Relaxed structures from a DFT study of the reaction N-H* + Si2Cl6 → N-Si(SiCl3)Cl2* + HCl (first ligand exchange; SiCl3 = trichlorosilyl) on Si(100)-(2×1), with one NH2 and one H on each dimer, and every NH2 on the same side of the row

They can include metastable forms, forms that only their symmetry keeps from distorting, and reference structures, such as a clean host or a free molecule. Many lattices were held, and may come from another functional. Learned potentials proposed many of the starting structures, and made any amorphous part.

A slab (6 Cl, 28 H, 4 N and 58 Si atoms), relaxed in r2SCAN+rVV10 with the first 32 atoms held:
96
Lattice="10.8715 0 0 0 10.8715 0 0 0 30" pbc="T T F"
H 0.806 0.806 6.006
H 6.239 0.804 6
H 1.912 1.912 6.006
H 7.35 1.914 6
H 3.524 3.524 6.006
H 8.957 3.522 6
H 4.63 4.63 6.006
H 10.068 4.632 6
H 0.804 6.239 6
H 6.242 6.242 6.006
H 7.348 7.348 6.006
H 1.914 7.35 6
H 3.522 8.957 6
H 8.959 8.959 6.006
H 4.632 10.068 6
H 10.066 10.066 6.006
Si 0 0 6.928
Si 5.436 0 6.928
Si 2.718 2.718 6.928
Si 8.154 2.718 6.928
Si 0 5.436 6.928
Si 5.436 5.436 6.928
Si 2.718 8.154 6.928
Si 8.154 8.154 6.928
Si 4.077 1.359 8.287
Si 9.513 1.359 8.287
Si 1.359 4.077 8.287
Si 6.795 4.077 8.287
Si 4.077 6.795 8.287
Si 9.513 6.795 8.287
Si 1.359 9.513 8.287
Si 6.795 9.513 8.287
Si 8.135 0.025 9.643
Si 5.463 2.69 9.642
Si 10.849 2.742 9.646
Si 8.188 5.406 9.641
Si 2.692 5.456 9.639
Si 0.011 8.136 9.647
Si 5.416 8.175 9.637
Si 2.731 10.86 9.643
Si 1.348 1.364 10.934
Si 4.068 4.062 10.908
Si 6.815 6.8 10.901
Si 9.505 9.52 10.934
Si 6.818 1.372 11.084
Si 9.521 4.073 11.094
Si 1.331 6.77 11.072
Si 4.077 9.52 11.059
Si 5.471 5.406 12.184
Si 8.157 8.146 12.25
Si 10.854 0.015 12.263
Si 2.695 2.739 12.254
Si 2.692 8.151 12.417
Si 8.19 2.709 12.514
Si 10.859 5.426 12.521
Si 5.458 10.869 12.45
Si 4.162 6.734 13.593
Si 4.026 1.423 13.675
Si 6.758 4.171 13.725
Si 6.856 9.443 13.723
Si 1.28 9.554 13.696
Si 9.596 1.28 13.815
Si 1.392 3.989 13.812
Si 9.429 6.867 13.765
Si 3.302 4.918 14.788
Si 2.272 0.445 14.875
Si 4.966 3.206 14.892
Si 5.867 7.648 14.909
Si 0.58 2.143 15.039
Si 7.602 5.997 14.958
Si 10.375 8.655 14.953
Si 8.639 10.316 15.001
H 2.66 0.065 16.277
H 5.237 2.898 16.333
Cl 10.843 5.212 16.289
H 7.867 5.711 16.39
H 10.768 8.332 16.356
N 3.031 5.538 16.546
N 5.191 7.856 16.534
H 2.021 5.782 16.649
H 4.58 8.666 16.615
H 3.657 6.342 16.742
N 8.125 10.45 16.653
N 0.416 2.233 16.785
H 7.388 0.245 16.853
Cl 8.24 3.006 17.041
H 0.865 1.426 17.212
H 3.201 4.822 17.253
H 5.895 7.947 17.263
H 8.846 10.564 17.357
Si 10.121 2.857 17.866
Cl 9.281 6.307 19.051
Cl 9.97 1.245 19.209
Si 10.426 4.648 19.36
Cl 1.545 5.176 19.499
Cl 9.926 4.024 21.248

A slab (6 Cl, 28 H, 4 N and 58 Si atoms), relaxed in r2SCAN+rVV10 with the first 32 atoms held:
96
Lattice="10.8715 0 0 0 10.8715 0 0 0 30" pbc="T T F"
H 0.806 0.806 6.006
H 6.239 0.804 6
H 1.912 1.912 6.006
H 7.35 1.914 6
H 3.524 3.524 6.006
H 8.957 3.522 6
H 4.63 4.63 6.006
H 10.068 4.632 6
H 0.804 6.239 6
H 6.242 6.242 6.006
H 7.348 7.348 6.006
H 1.914 7.35 6
H 3.522 8.957 6
H 8.959 8.959 6.006
H 4.632 10.068 6
H 10.066 10.066 6.006
Si 0 0 6.928
Si 5.436 0 6.928
Si 2.718 2.718 6.928
Si 8.154 2.718 6.928
Si 0 5.436 6.928
Si 5.436 5.436 6.928
Si 2.718 8.154 6.928
Si 8.154 8.154 6.928
Si 4.077 1.359 8.287
Si 9.513 1.359 8.287
Si 1.359 4.077 8.287
Si 6.795 4.077 8.287
Si 4.077 6.795 8.287
Si 9.513 6.795 8.287
Si 1.359 9.513 8.287
Si 6.795 9.513 8.287
Si 8.136 0.026 9.64
Si 5.467 2.701 9.641
Si 10.848 2.74 9.643
Si 8.174 5.407 9.647
Si 2.69 5.46 9.638
Si 0.019 8.141 9.645
Si 5.415 8.171 9.64
Si 2.734 10.845 9.644
Si 1.346 1.352 10.922
Si 4.085 4.089 10.907
Si 6.791 6.789 10.921
Si 9.514 9.527 10.929
Si 6.821 1.378 11.076
Si 9.515 4.07 11.088
Si 1.343 6.787 11.073
Si 4.071 9.5 11.071
Si 2.736 2.709 12.2
Si 8.176 8.134 12.221
Si 10.855 0.021 12.279
Si 5.426 5.441 12.252
Si 5.461 10.867 12.424
Si 8.179 2.721 12.517
Si 10.857 5.436 12.489
Si 2.706 8.128 12.467
Si 4.044 1.414 13.66
Si 1.46 4.007 13.684
Si 6.741 4.173 13.727
Si 6.874 9.44 13.656
Si 1.271 9.546 13.707
Si 9.564 1.275 13.84
Si 4.117 6.717 13.751
Si 9.42 6.854 13.755
Si 2.287 0.437 14.864
Si 0.632 2.168 14.875
Si 4.966 3.186 14.89
Si 7.561 6.016 14.937
Si 5.879 7.734 14.917
Si 3.25 4.855 14.957
Si 10.363 8.642 14.958
Si 8.611 10.291 15.002
H 2.621 0.145 16.295
H 5.286 2.803 16.302
H 7.798 5.727 16.372
H 10.757 8.294 16.355
N 5.419 8.357 16.465
Cl 10.489 5.161 16.582
N 8.008 10.427 16.626
H 7.224 0.188 16.742
N 0.733 2.615 16.728
N 2.796 4.902 16.65
H 1.474 3.356 16.763
Cl 8.298 2.911 16.857
H 2.065 5.542 16.944
H 6.155 8.838 16.974
H 4.869 7.783 17.09
H 1.101 1.787 17.201
H 3.549 4.898 17.329
H 8.691 10.655 17.345
Si 10.156 3.205 17.705
Cl 10.192 1.251 18.757
Cl 8.915 6.033 19.558
Si 10.247 4.493 19.669
Cl 1.28 5.247 19.833
Cl 9.85 3.485 21.39

A slab (6 Cl, 28 H, 4 N and 58 Si atoms), relaxed in r2SCAN+rVV10 with the first 32 atoms held:
96
Lattice="10.8715 0 0 0 10.8715 0 0 0 30" pbc="T T F"
H 0.806 0.806 6.006
H 6.239 0.804 6
H 1.912 1.912 6.006
H 7.35 1.914 6
H 3.524 3.524 6.006
H 8.957 3.522 6
H 4.63 4.63 6.006
H 10.068 4.632 6
H 0.804 6.239 6
H 6.242 6.242 6.006
H 7.348 7.348 6.006
H 1.914 7.35 6
H 3.522 8.957 6
H 8.959 8.959 6.006
H 4.632 10.068 6
H 10.066 10.066 6.006
Si 0 0 6.928
Si 5.436 0 6.928
Si 2.718 2.718 6.928
Si 8.154 2.718 6.928
Si 0 5.436 6.928
Si 5.436 5.436 6.928
Si 2.718 8.154 6.928
Si 8.154 8.154 6.928
Si 4.077 1.359 8.287
Si 9.513 1.359 8.287
Si 1.359 4.077 8.287
Si 6.795 4.077 8.287
Si 4.077 6.795 8.287
Si 9.513 6.795 8.287
Si 1.359 9.513 8.287
Si 6.795 9.513 8.287
Si 8.133 0.028 9.643
Si 5.465 2.7 9.642
Si 10.847 2.739 9.645
Si 8.174 5.407 9.643
Si 2.695 5.459 9.64
Si 0.022 8.137 9.641
Si 5.413 8.175 9.642
Si 2.736 10.846 9.641
Si 1.35 1.348 10.919
Si 4.086 4.085 10.914
Si 6.79 6.786 10.915
Si 9.518 9.523 10.919
Si 6.813 1.377 11.083
Si 9.503 4.065 11.086
Si 1.355 6.794 11.073
Si 4.074 9.512 11.076
Si 2.738 2.698 12.206
Si 8.169 8.139 12.208
Si 10.86 0.01 12.266
Si 5.432 5.44 12.254
Si 5.452 0.008 12.447
Si 8.165 2.718 12.526
Si 10.861 5.432 12.463
Si 2.716 8.144 12.472
Si 4.034 1.433 13.703
Si 1.445 3.995 13.664
Si 4.135 6.729 13.741
Si 9.432 6.856 13.718
Si 6.875 9.438 13.658
Si 1.284 9.564 13.716
Si 9.571 1.262 13.812
Si 6.726 4.175 13.754
Si 2.262 0.468 14.902
Si 0.582 2.182 14.906
Si 4.927 3.228 14.945
Si 3.198 4.911 14.943
Si 7.603 6.015 14.939
Si 5.902 7.728 14.932
Si 10.372 8.633 14.936
Si 8.623 10.286 14.988
H 2.602 0.158 16.326
H 10.752 8.25 16.333
H 5.258 2.846 16.353
Cl 8.571 2.98 16.402
H 7.957 5.742 16.359
N 5.433 8.347 16.477
N 2.599 5.138 16.576
N 8.033 10.41 16.612
N 0.553 2.742 16.702
H 0.994 3.679 16.704
H 7.316 0.233 16.794
H 1.992 5.931 16.751
H 6.148 8.878 16.966
H 4.931 7.749 17.119
H 1.256 2.162 17.167
H 3.255 5.051 17.343
H 8.719 10.473 17.357
Si 9.948 2.766 17.997
Cl 10.585 0.826 18.609
Cl 10.826 4.485 18.86
Cl 6.824 1.283 19.29
Cl 7.08 4.568 19.332
Si 8.166 2.832 19.554
Cl 8.803 2.737 21.493

A slab (6 Cl, 28 H, 4 N and 58 Si atoms), relaxed in r2SCAN+rVV10 with the first 32 atoms held:
96
Lattice="10.8715 0 0 0 10.8715 0 0 0 30" pbc="T T F"
H 0.806 0.806 6.006
H 6.239 0.804 6
H 1.912 1.912 6.006
H 7.35 1.914 6
H 3.524 3.524 6.006
H 8.957 3.522 6
H 4.63 4.63 6.006
H 10.068 4.632 6
H 0.804 6.239 6
H 6.242 6.242 6.006
H 7.348 7.348 6.006
H 1.914 7.35 6
H 3.522 8.957 6
H 8.959 8.959 6.006
H 4.632 10.068 6
H 10.066 10.066 6.006
Si 0 0 6.928
Si 5.436 0 6.928
Si 2.718 2.718 6.928
Si 8.154 2.718 6.928
Si 0 5.436 6.928
Si 5.436 5.436 6.928
Si 2.718 8.154 6.928
Si 8.154 8.154 6.928
Si 4.077 1.359 8.287
Si 9.513 1.359 8.287
Si 1.359 4.077 8.287
Si 6.795 4.077 8.287
Si 4.077 6.795 8.287
Si 9.513 6.795 8.287
Si 1.359 9.513 8.287
Si 6.795 9.513 8.287
Si 8.132 0.028 9.641
Si 5.465 2.699 9.643
Si 10.846 2.739 9.645
Si 8.176 5.406 9.644
Si 2.696 5.457 9.638
Si 0.022 8.139 9.643
Si 5.414 8.174 9.64
Si 2.734 10.85 9.644
Si 1.347 1.355 10.927
Si 4.083 4.082 10.915
Si 6.793 6.787 10.914
Si 9.52 9.531 10.921
Si 6.812 1.374 11.082
Si 9.504 4.064 11.089
Si 1.355 6.79 11.068
Si 4.076 9.512 11.072
Si 2.73 2.709 12.217
Si 5.436 5.433 12.248
Si 8.171 8.143 12.206
Si 10.856 0.018 12.276
Si 5.452 0.005 12.449
Si 8.168 2.707 12.525
Si -0.001 5.425 12.465
Si 2.718 8.141 12.46
Si 4.019 1.42 13.699
Si 1.44 3.994 13.694
Si 6.723 4.158 13.748
Si 4.135 6.722 13.728
Si 9.436 6.853 13.706
Si 6.88 9.436 13.664
Si 1.296 9.565 13.705
Si 9.59 1.286 13.833
Si 2.244 0.47 14.901
Si 4.908 3.222 14.926
Si 7.61 6 14.917
Si 5.9 7.716 14.922
Si 10.383 8.63 14.918
Si 0.585 2.216 14.983
Si 3.203 4.917 14.954
Si 8.639 10.291 14.977
H 2.616 0.113 16.307
H 5.21 2.846 16.343
H 7.988 5.701 16.326
H 10.758 8.247 16.32
N 5.398 8.328 16.461
N 0.413 2.77 16.631
N 2.707 5.16 16.618
N 8.07 10.39 16.629
H 7.278 0.132 16.788
H 2.053 5.91 16.811
H 1.109 3.474 16.878
Cl 8.074 2.853 16.955
H 4.737 7.809 17.02
H 6.111 8.764 17.036
H 0.416 2.048 17.343
H 3.431 5.149 17.326
H 8.763 10.577 17.344
Cl 9.899 5.254 18.523
Si 8.73 3.608 18.713
Cl 5.861 5.683 18.788
Cl 9.719 2.163 19.764
Si 6.796 4.214 19.857
Cl 5.548 2.612 20.001
Cl 7.213 4.915 21.72

A slab (6 Cl, 28 H, 4 N and 58 Si atoms), relaxed in r2SCAN+rVV10 with the first 32 atoms held:
96
Lattice="10.8715 0 0 0 10.8715 0 0 0 30" pbc="T T F"
H 0.806 0.806 6.005
H 6.239 0.804 6
H 1.912 1.912 6.005
H 7.35 1.914 6
H 3.524 3.524 6.005
H 8.957 3.522 6
H 4.63 4.63 6.005
H 10.068 4.632 6
H 0.804 6.239 6
H 6.242 6.242 6.005
H 7.348 7.348 6.005
H 1.914 7.35 6
H 3.522 8.957 6
H 8.959 8.959 6.005
H 4.632 10.068 6
H 10.066 10.066 6.005
Si 0 0 6.928
Si 5.436 0 6.928
Si 2.718 2.718 6.928
Si 8.154 2.718 6.928
Si 0 5.436 6.928
Si 5.436 5.436 6.928
Si 2.718 8.154 6.928
Si 8.154 8.154 6.928
Si 4.077 1.359 8.287
Si 9.513 1.359 8.287
Si 1.359 4.077 8.287
Si 6.795 4.077 8.287
Si 4.077 6.795 8.287
Si 9.513 6.795 8.287
Si 1.359 9.513 8.287
Si 6.795 9.513 8.287
Si 8.127 0.022 9.641
Si 5.444 2.697 9.644
Si 10.849 2.744 9.643
Si 8.182 5.419 9.639
Si 2.694 5.458 9.645
Si 0.023 8.117 9.637
Si 5.413 8.179 9.645
Si 2.748 10.855 9.64
Si 1.376 1.374 10.914
Si 4.062 4.073 10.932
Si 6.804 6.8 10.916
Si 9.503 9.49 10.899
Si 6.78 1.357 11.073
Si 9.521 4.091 11.08
Si 1.355 6.787 11.087
Si 4.077 9.52 11.083
Si 5.46 5.417 12.214
Si 0.038 10.825 12.17
Si 2.693 2.739 12.284
Si 8.152 8.157 12.253
Si 8.146 2.726 12.443
Si 5.429 0.007 12.496
Si 0.003 5.435 12.512
Si 2.722 8.149 12.469
Si 9.589 1.241 13.579
Si 3.994 1.445 13.747
Si 6.734 4.147 13.728
Si 4.176 6.715 13.667
Si 9.435 6.871 13.743
Si 1.29 9.577 13.719
Si 1.434 4.04 13.825
Si 6.861 9.444 13.751
Si 0.469 2.143 14.855
Si 7.636 5.951 14.944
Si 10.367 8.67 14.948
Si 8.681 10.4 14.924
Si 2.219 0.478 14.964
Si 4.941 3.234 14.958
Si 3.287 4.997 15.003
Si 5.902 7.66 14.963
H 2.594 0.093 16.347
H 5.343 2.85 16.347
H 9.863 3.296 16.314
H 8.012 5.559 16.338
H 10.735 8.321 16.354
N 8.41 0.195 16.526
H 9.718 1.648 16.54
N 10.406 2.438 16.463
N 5.285 8.132 16.504
N 3.136 5.676 16.592
H 2.515 6.478 16.647
H 7.5 0.589 16.738
H 4.736 7.426 16.987
H 5.885 8.625 17.152
H 2.855 5.032 17.326
H 8.762 10.558 17.33
Cl 0.126 4.878 17.741
Si 0.337 2.64 18.114
Cl 2.408 2.754 18.155
Cl 0.365 0.437 18.296
Cl 7.902 3.156 18.859
Si 9.685 2.92 19.88
Cl 9.449 1.327 21.127
Cl 10.01 4.546 21.052

A slab (6 Cl, 28 H, 4 N and 58 Si atoms), relaxed in r2SCAN+rVV10 with the first 32 atoms held:
96
Lattice="10.8715 0 0 0 10.8715 0 0 0 30" pbc="T T F"
H 0.806 0.806 6.005
H 6.239 0.804 6
H 1.912 1.912 6.005
H 7.35 1.914 6
H 3.524 3.524 6.005
H 8.957 3.522 6
H 4.63 4.63 6.005
H 10.068 4.632 6
H 0.804 6.239 6
H 6.242 6.242 6.005
H 7.348 7.348 6.005
H 1.914 7.35 6
H 3.522 8.957 6
H 8.959 8.959 6.005
H 4.632 10.068 6
H 10.066 10.066 6.005
Si 0 0 6.928
Si 5.436 0 6.928
Si 2.718 2.718 6.928
Si 8.154 2.718 6.928
Si 0 5.436 6.928
Si 5.436 5.436 6.928
Si 2.718 8.154 6.928
Si 8.154 8.154 6.928
Si 4.077 1.359 8.287
Si 9.513 1.359 8.287
Si 1.359 4.077 8.287
Si 6.795 4.077 8.287
Si 4.077 6.795 8.287
Si 9.513 6.795 8.287
Si 1.359 9.513 8.287
Si 6.795 9.513 8.287
Si 8.128 0.023 9.641
Si 5.444 2.696 9.645
Si 10.849 2.744 9.644
Si 8.182 5.42 9.638
Si 2.693 5.458 9.646
Si 0.024 8.116 9.637
Si 5.413 8.178 9.644
Si 2.748 10.856 9.64
Si 1.376 1.375 10.916
Si 4.062 4.075 10.933
Si 6.806 6.8 10.914
Si 9.505 9.49 10.897
Si 6.78 1.356 11.075
Si 9.517 4.09 11.079
Si 1.355 6.786 11.09
Si 4.076 9.518 11.081
Si 5.465 5.419 12.212
Si 0.041 10.822 12.17
Si 2.695 2.739 12.286
Si 8.148 8.161 12.251
Si 8.145 2.728 12.446
Si 5.43 0.001 12.493
Si 10.865 5.437 12.512
Si 2.725 8.148 12.471
Si 9.59 1.238 13.574
Si 4 1.445 13.742
Si 6.718 4.135 13.732
Si 4.177 6.709 13.665
Si 9.432 6.88 13.744
Si 1.288 9.569 13.722
Si 1.421 4.038 13.823
Si 6.856 9.439 13.755
Si 0.465 2.136 14.862
Si 7.643 5.934 14.945
Si 8.68 10.399 14.918
Si 2.222 0.476 14.953
Si 4.912 3.243 14.961
Si 3.231 5.022 14.998
Si 5.92 7.621 14.969
Si 10.367 8.67 14.959
H 2.615 0.092 16.334
H 5.328 2.85 16.344
H 9.859 3.277 16.329
H 8.01 5.56 16.346
H 10.727 8.32 16.364
N 8.414 0.212 16.518
H 9.696 1.623 16.525
N 10.395 2.412 16.464
N 2.853 5.797 16.472
N 5.406 7.872 16.614
H 7.501 0.607 16.717
H 4.711 8.585 16.798
H 3.589 6.348 16.901
H 2.22 5.389 17.149
H 6.112 7.887 17.339
H 8.736 10.554 17.322
Cl 0.009 4.832 17.837
Si 0.305 2.571 18.127
Cl 0.4 0.369 18.242
Cl 2.358 2.78 18.164
Cl 7.846 3.11 18.842
Si 9.609 2.768 19.866
Cl 9.313 1.1 20.999
Cl 9.954 4.303 21.151

A slab (6 Cl, 28 H, 4 N and 58 Si atoms), relaxed in r2SCAN+rVV10 with the first 32 atoms held:
96
Lattice="10.8715 0 0 0 10.8715 0 0 0 30" pbc="T T F"
H 0.806 0.806 6.005
H 6.239 0.804 6
H 1.912 1.912 6.005
H 7.35 1.914 6
H 3.524 3.524 6.005
H 8.957 3.522 6
H 4.63 4.63 6.005
H 10.068 4.632 6
H 0.804 6.239 6
H 6.242 6.242 6.005
H 7.348 7.348 6.005
H 1.914 7.35 6
H 3.522 8.957 6
H 8.959 8.959 6.005
H 4.632 10.068 6
H 10.066 10.066 6.005
Si 0 0 6.928
Si 5.436 0 6.928
Si 2.718 2.718 6.928
Si 8.154 2.718 6.928
Si 0 5.436 6.928
Si 5.436 5.436 6.928
Si 2.718 8.154 6.928
Si 8.154 8.154 6.928
Si 4.077 1.359 8.287
Si 9.513 1.359 8.287
Si 1.359 4.077 8.287
Si 6.795 4.077 8.287
Si 4.077 6.795 8.287
Si 9.513 6.795 8.287
Si 1.359 9.513 8.287
Si 6.795 9.513 8.287
Si 8.128 0.023 9.641
Si 5.444 2.697 9.645
Si 10.849 2.744 9.644
Si 8.182 5.42 9.638
Si 2.692 5.458 9.646
Si 0.024 8.117 9.637
Si 5.413 8.178 9.644
Si 2.748 10.856 9.64
Si 1.376 1.375 10.916
Si 4.062 4.075 10.932
Si 6.806 6.801 10.914
Si 9.505 9.49 10.899
Si 6.781 1.356 11.075
Si 9.518 4.09 11.08
Si 1.355 6.787 11.091
Si 4.076 9.519 11.08
Si 5.465 5.419 12.212
Si 0.041 10.823 12.171
Si 2.695 2.739 12.285
Si 8.149 8.161 12.253
Si 8.145 2.728 12.446
Si 5.431 0.001 12.492
Si 10.866 5.437 12.514
Si 2.725 8.148 12.47
Si 9.591 1.24 13.578
Si 4.001 1.445 13.741
Si 6.718 4.136 13.732
Si 4.177 6.71 13.664
Si 9.433 6.881 13.746
Si 1.289 9.57 13.722
Si 1.424 4.038 13.823
Si 6.857 9.44 13.756
Si 0.467 2.137 14.865
Si 7.643 5.933 14.946
Si 8.681 10.401 14.92
Si 2.224 0.477 14.952
Si 4.912 3.245 14.961
Si 3.233 5.024 14.998
Si 5.92 7.621 14.97
Si 10.367 8.672 14.96
H 2.62 0.089 16.331
H 5.329 2.85 16.343
H 9.868 3.282 16.339
H 8.008 5.558 16.348
H 10.726 8.32 16.365
N 8.417 0.215 16.52
H 9.703 1.628 16.532
N 10.402 2.417 16.471
N 2.857 5.805 16.469
N 5.405 7.87 16.615
H 7.507 0.617 16.716
H 4.736 8.606 16.806
H 3.585 6.38 16.881
H 2.239 5.396 17.158
H 6.106 7.847 17.345
H 8.729 10.552 17.324
Cl 0.02 4.829 17.859
Si 0.326 2.57 18.13
Cl 2.38 2.78 18.14
Cl 0.416 0.367 18.231
Cl 7.877 3.07 18.913
Si 9.665 2.75 19.902
Cl 9.41 1.083 21.046
Cl 10.022 4.289 21.178

A slab (6 Cl, 28 H, 4 N and 58 Si atoms), relaxed in r2SCAN+rVV10 with the first 32 atoms held:
96
Lattice="10.8715 0 0 0 10.8715 0 0 0 30" pbc="T T F"
H 0.806 0.806 6.006
H 6.239 0.804 6
H 1.912 1.912 6.006
H 7.35 1.914 6
H 3.524 3.524 6.006
H 8.957 3.522 6
H 4.63 4.63 6.006
H 10.068 4.632 6
H 0.804 6.239 6
H 6.242 6.242 6.006
H 7.348 7.348 6.006
H 1.914 7.35 6
H 3.522 8.957 6
H 8.959 8.959 6.006
H 4.632 10.068 6
H 10.066 10.066 6.006
Si 0 0 6.928
Si 5.436 0 6.928
Si 2.718 2.718 6.928
Si 8.154 2.718 6.928
Si 0 5.436 6.928
Si 5.436 5.436 6.928
Si 2.718 8.154 6.928
Si 8.154 8.154 6.928
Si 4.077 1.359 8.287
Si 9.513 1.359 8.287
Si 1.359 4.077 8.287
Si 6.795 4.077 8.287
Si 4.077 6.795 8.287
Si 9.513 6.795 8.287
Si 1.359 9.513 8.287
Si 6.795 9.513 8.287
Si 8.128 0.024 9.641
Si 5.452 2.696 9.644
Si 10.85 2.743 9.644
Si 8.18 5.415 9.64
Si 2.694 5.458 9.645
Si 0.024 8.124 9.64
Si 5.413 8.179 9.643
Si 2.743 10.853 9.641
Si 1.367 1.367 10.917
Si 4.07 4.075 10.925
Si 6.801 6.798 10.913
Si 9.508 9.502 10.905
Si 6.79 1.361 11.078
Si 9.518 4.085 11.082
Si 1.358 6.79 11.085
Si 4.075 9.517 11.08
Si 5.449 5.431 12.221
Si 8.156 8.153 12.238
Si 0.012 10.851 12.201
Si 2.711 2.725 12.259
Si 5.436 -0.001 12.483
Si 8.159 2.718 12.464
Si 0.008 5.43 12.499
Si 2.722 8.149 12.474
Si 9.61 1.278 13.663
Si 4.003 1.432 13.735
Si 6.732 4.15 13.716
Si 4.181 6.733 13.698
Si 9.441 6.871 13.732
Si 6.881 9.45 13.728
Si 1.287 9.585 13.711
Si 1.445 4.016 13.777
Si 2.205 0.498 14.941
Si 4.939 3.232 14.936
Si 7.643 5.944 14.939
Si 10.362 8.675 14.938
Si 8.676 10.407 14.944
Si 0.481 2.207 14.956
Si 3.265 4.979 14.972
Si 5.951 7.672 14.967
H 2.606 0.062 16.31
H 5.349 2.859 16.328
H 8.02 5.557 16.336
H 10.743 8.307 16.34
N 8.383 0.109 16.568
N 10.746 2.618 16.564
H 10.311 3.538 16.574
N 3.037 5.582 16.587
N 5.624 8.156 16.604
H 7.715 0.868 16.653
H 2.558 6.472 16.668
H 5.176 9.054 16.738
H 10.037 1.942 16.852
H 5.175 7.464 17.194
H 2.671 4.945 17.285
H 8.157 10.277 17.263
Cl 2.891 2.51 18.17
Cl 0.51 0.164 18.611
Cl 0.137 5.307 18.557
Cl 8.692 2.972 19.1
Si 1.302 1.905 19.3
Si 10.568 3.603 19.597
Cl 2.064 1.495 21.153
Cl 10.529 4.114 21.567

A slab (28 H, 4 N and 56 Si atoms), relaxed in r2SCAN+rVV10 with the first 32 atoms held:
88
Lattice="10.8715 0 0 0 10.8715 0 0 0 30" pbc="T T F"
H 0.806 0.806 6.006
H 6.239 0.804 6
H 1.912 1.912 6.006
H 7.35 1.914 6
H 3.524 3.524 6.006
H 8.957 3.522 6
H 4.63 4.63 6.006
H 10.068 4.632 6
H 0.804 6.239 6
H 6.242 6.242 6.006
H 7.348 7.348 6.006
H 1.914 7.35 6
H 3.522 8.957 6
H 8.959 8.959 6.006
H 4.632 10.068 6
H 10.066 10.066 6.006
Si 0 0 6.928
Si 5.436 0 6.928
Si 2.718 2.718 6.928
Si 8.154 2.718 6.928
Si 0 5.436 6.928
Si 5.436 5.436 6.928
Si 2.718 8.154 6.928
Si 8.154 8.154 6.928
Si 4.077 1.359 8.287
Si 9.513 1.359 8.287
Si 1.359 4.077 8.287
Si 6.795 4.077 8.287
Si 4.077 6.795 8.287
Si 9.513 6.795 8.287
Si 1.359 9.513 8.287
Si 6.795 9.513 8.287
Si 8.131 0.024 9.642
Si 5.46 2.699 9.64
Si 10.849 2.74 9.644
Si 8.175 5.411 9.643
Si 2.696 5.459 9.642
Si 0.025 8.135 9.641
Si 5.413 8.176 9.644
Si 2.739 10.846 9.643
Si 1.357 1.355 10.919
Si 4.083 4.083 10.917
Si 6.792 6.791 10.919
Si 9.518 9.518 10.917
Si 6.796 1.364 11.076
Si 9.51 4.073 11.081
Si 1.362 6.799 11.078
Si 4.074 9.509 11.082
Si 10.87 0.002 12.249
Si 2.736 2.705 12.22
Si 8.171 8.141 12.222
Si 5.434 5.439 12.25
Si 8.156 2.71 12.486
Si 0.006 5.434 12.468
Si 2.721 8.145 12.489
Si 5.442 10.87 12.467
Si 9.578 1.28 13.75
Si 4.007 1.417 13.721
Si 1.444 3.994 13.686
Si 6.73 4.151 13.726
Si 9.441 6.852 13.722
Si 6.877 9.431 13.687
Si 1.292 9.586 13.727
Si 4.145 6.717 13.754
Si 2.199 0.519 14.931
Si 0.493 2.25 14.943
Si 4.934 3.215 14.927
Si 7.634 5.954 14.936
Si 10.366 8.652 14.927
Si 3.208 4.897 14.963
Si 5.93 7.69 14.95
Si 8.64 10.336 14.961
H 2.573 0.148 16.332
H 5.298 2.846 16.335
H 8.013 5.582 16.334
H 10.728 8.291 16.336
N 0.041 2.878 16.495
N 5.468 8.32 16.498
N 2.689 5.129 16.62
N 8.121 10.58 16.618
H 7.455 0.454 16.783
H 2.019 5.87 16.793
H 0.746 3.441 16.961
H 6.161 8.891 16.971
H 10.434 2.282 17.157
H 4.979 7.726 17.153
H 3.408 5.154 17.332
H 8.839 10.608 17.33

A slab (5 Cl, 27 H, 4 N and 58 Si atoms), relaxed in r2SCAN+rVV10 with the first 32 atoms held:
94
Lattice="10.8715 0 0 0 10.8715 0 0 0 30" pbc="T T F"
H 0.806 0.806 6.005
H 6.239 0.804 6
H 1.912 1.912 6.005
H 7.35 1.914 6
H 3.524 3.524 6.005
H 8.957 3.522 6
H 4.63 4.63 6.005
H 10.068 4.632 6
H 0.804 6.239 6
H 6.242 6.242 6.005
H 7.348 7.348 6.005
H 1.914 7.35 6
H 3.522 8.957 6
H 8.959 8.959 6.005
H 4.632 10.068 6
H 10.066 10.066 6.005
Si 0 0 6.928
Si 5.436 0 6.928
Si 2.718 2.718 6.928
Si 8.154 2.718 6.928
Si 0 5.436 6.928
Si 5.436 5.436 6.928
Si 2.718 8.154 6.928
Si 8.154 8.154 6.928
Si 4.077 1.359 8.287
Si 9.513 1.359 8.287
Si 1.359 4.077 8.287
Si 6.795 4.077 8.287
Si 4.077 6.795 8.287
Si 9.513 6.795 8.287
Si 1.359 9.513 8.287
Si 6.795 9.513 8.287
Si 8.132 0.025 9.644
Si 5.468 2.697 9.638
Si 10.846 2.739 9.643
Si 8.173 5.407 9.641
Si 2.697 5.46 9.64
Si 0.022 8.142 9.642
Si 5.413 8.174 9.643
Si 2.734 10.844 9.642
Si 1.346 1.347 10.918
Si 4.094 4.084 10.906
Si 6.791 6.786 10.916
Si 9.519 9.528 10.927
Si 6.803 1.366 11.082
Si 9.501 4.065 11.082
Si 1.359 6.802 11.07
Si 4.072 9.509 11.078
Si 2.751 2.693 12.189
Si 8.174 8.134 12.211
Si 10.856 0.02 12.279
Si 5.434 5.436 12.254
Si 10.868 5.435 12.449
Si 8.156 2.709 12.511
Si 2.715 8.148 12.483
Si 5.443 10.869 12.459
Si 1.452 3.99 13.623
Si 4.01 1.417 13.711
Si 6.726 4.155 13.744
Si 4.138 6.722 13.749
Si 9.443 6.85 13.716
Si 6.874 9.42 13.665
Si 1.288 9.584 13.73
Si 9.561 1.284 13.817
Si 2.216 0.506 14.933
Si 0.546 2.254 14.92
Si 4.919 3.218 14.928
Si 3.188 4.897 14.931
Si 7.632 5.971 14.934
Si 5.922 7.692 14.944
Si 10.37 8.642 14.93
Si 8.616 10.292 14.98
H 2.587 0.165 16.339
H 5.251 2.851 16.342
H 8.009 5.642 16.34
H 10.74 8.269 16.332
N 0.35 2.971 16.517
N 5.465 8.311 16.495
N 2.601 5.111 16.578
N 8.022 10.407 16.615
H 1.095 3.666 16.681
H 7.254 0.184 16.756
H 2.006 5.914 16.756
H 6.193 8.821 16.986
H 4.94 7.727 17.132
H 3.277 5.033 17.329
H 8.709 10.575 17.342
Cl 8.254 2.82 17.424
Si 10.256 2.702 17.862
Cl 10.508 6.172 18.628
Cl 10.546 0.846 18.72
Si 10.728 4.321 19.469
Cl 1.788 4.142 20.113
Cl 9.479 4.163 21.066
